Relaxed structures: Pm-3m TiRe(111) on Fm-3m Cu(111)

1 cell of TiRe(111) on 3 of Cu(111), with [1-10] along [1-21]; the film is strained by −0.2% and −0.2% in the plane and +0.4% along its normal. The learned potential PET-MAD placed the film on the substrate, for up to three pairs of terminations. DFT then relaxed up to 6 Å on each side of the interface, with the rest of the substrate held and the rest of the film rigid, and the same atoms of each slab alone.

The interface (18 Cu, 7 Re and 7 Ti atoms), relaxed in r2SCAN+rVV10:
32
Lattice="0 4.3716 0 -3.7859 -2.1858 0 0 0 38.4" pbc="T T F"
Cu -3.785 0.724 7.412
Cu -1.261 0.724 7.412
Cu -2.523 2.909 7.412
Cu -2.524 1.452 9.44
Cu 0 1.452 9.44
Cu -1.262 3.638 9.44
Cu -2.519 0.002 11.472
Cu -3.781 2.188 11.472
Cu -1.257 2.188 11.472
Cu -2.525 -1.451 13.514
Cu -3.784 0.738 13.515
Cu -1.257 0.733 13.515
Cu -2.492 1.444 15.549
Cu -3.783 -0.672 15.556
Cu -1.307 -0.732 15.555
Cu -3.777 -2.18 17.383
Cu -1.255 2.197 17.701
Cu -2.532 0.008 18.439
Re -0.022 0.012 19.75
Ti -1.289 2.191 20.373
Re -2.551 0.008 21.139
Ti -0.034 -0.004 22.232
Re -1.296 2.179 23.061
Ti -2.557 -0.005 23.966
Re -0.038 -0.013 24.864
Ti -1.3 2.173 25.762
Re -2.562 -0.012 26.639
Ti -0.041 -0.011 27.526
Re -1.303 2.174 28.467
Ti -2.565 -0.009 29.324
Re -0.043 -0.013 30.127
Ti -1.307 2.17 31.016

The strained slab of Pm-3m TiRe(111) alone (7 Re and 7 Ti atoms), relaxed in r2SCAN+rVV10:
14
Lattice="0 4.3716 0 -3.7859 -2.1858 0 0 0 25.6" pbc="T T F"
Re -0.033 0.002 7.218
Ti -1.297 2.184 7.848
Re -2.56 -0.002 8.466
Ti -0.035 -0.001 9.616
Re -1.297 2.185 10.452
Ti -2.556 0.005 11.364
Re -0.036 -0.001 12.258
Ti -1.298 2.184 13.156
Re -2.56 0 14.033
Ti -0.039 0 14.92
Re -1.301 2.186 15.861
Ti -2.562 0.002 16.719
Re -0.041 -0.002 17.521
Ti -1.304 2.182 18.41

The interface (18 Cu, 7 Re and 7 Ti atoms), relaxed in r2SCAN+rVV10:
32
Lattice="0 4.3716 0 -3.7859 -2.1858 0 0 0 38.4" pbc="T T F"
Cu -3.785 0.724 7.485
Cu -1.261 0.724 7.485
Cu -2.523 2.909 7.485
Cu -2.524 1.452 9.513
Cu 0 1.452 9.513
Cu -1.262 3.638 9.513
Cu -2.519 0.002 11.546
Cu -3.781 2.188 11.546
Cu -1.257 2.188 11.546
Cu -2.527 -1.454 13.596
Cu -3.78 0.738 13.597
Cu -1.255 0.729 13.593
Cu -1.309 -0.748 15.635
Cu -2.468 1.43 15.636
Cu -3.781 -0.666 15.652
Cu -3.774 2.165 17.43
Cu -1.25 2.216 17.878
Cu -2.518 0.084 18.68
Ti -3.782 -2.058 19.787
Re -1.261 2.308 20.47
Ti -2.527 0.116 21.406
Re -0.005 0.113 22.315
Ti -1.265 2.302 23.211
Re -2.529 0.114 24.104
Ti -0.008 0.108 24.998
Re -1.27 2.294 25.896
Ti -2.534 0.109 26.787
Re -0.01 0.109 27.695
Ti -1.274 2.295 28.54
Re -2.538 0.109 29.644
Ti -0.011 0.11 30.314
Re -1.275 2.294 30.961

The strained slab of Pm-3m TiRe(111) alone (7 Re and 7 Ti atoms), relaxed in r2SCAN+rVV10:
14
Lattice="0 4.3716 0 -3.7859 -2.1858 0 0 0 25.6" pbc="T T F"
Ti -3.784 -2.035 7.229
Re -1.268 2.324 8.049
Ti -2.529 0.14 8.853
Re -0.011 0.13 9.745
Ti -1.274 2.315 10.658
Re -2.537 0.126 11.542
Ti -0.017 0.12 12.444
Re -1.279 2.305 13.342
Ti -2.543 0.12 14.233
Re -0.019 0.12 15.141
Ti -1.283 2.306 15.986
Re -2.547 0.121 17.09
Ti -0.02 0.121 17.76
Re -1.285 2.305 18.407
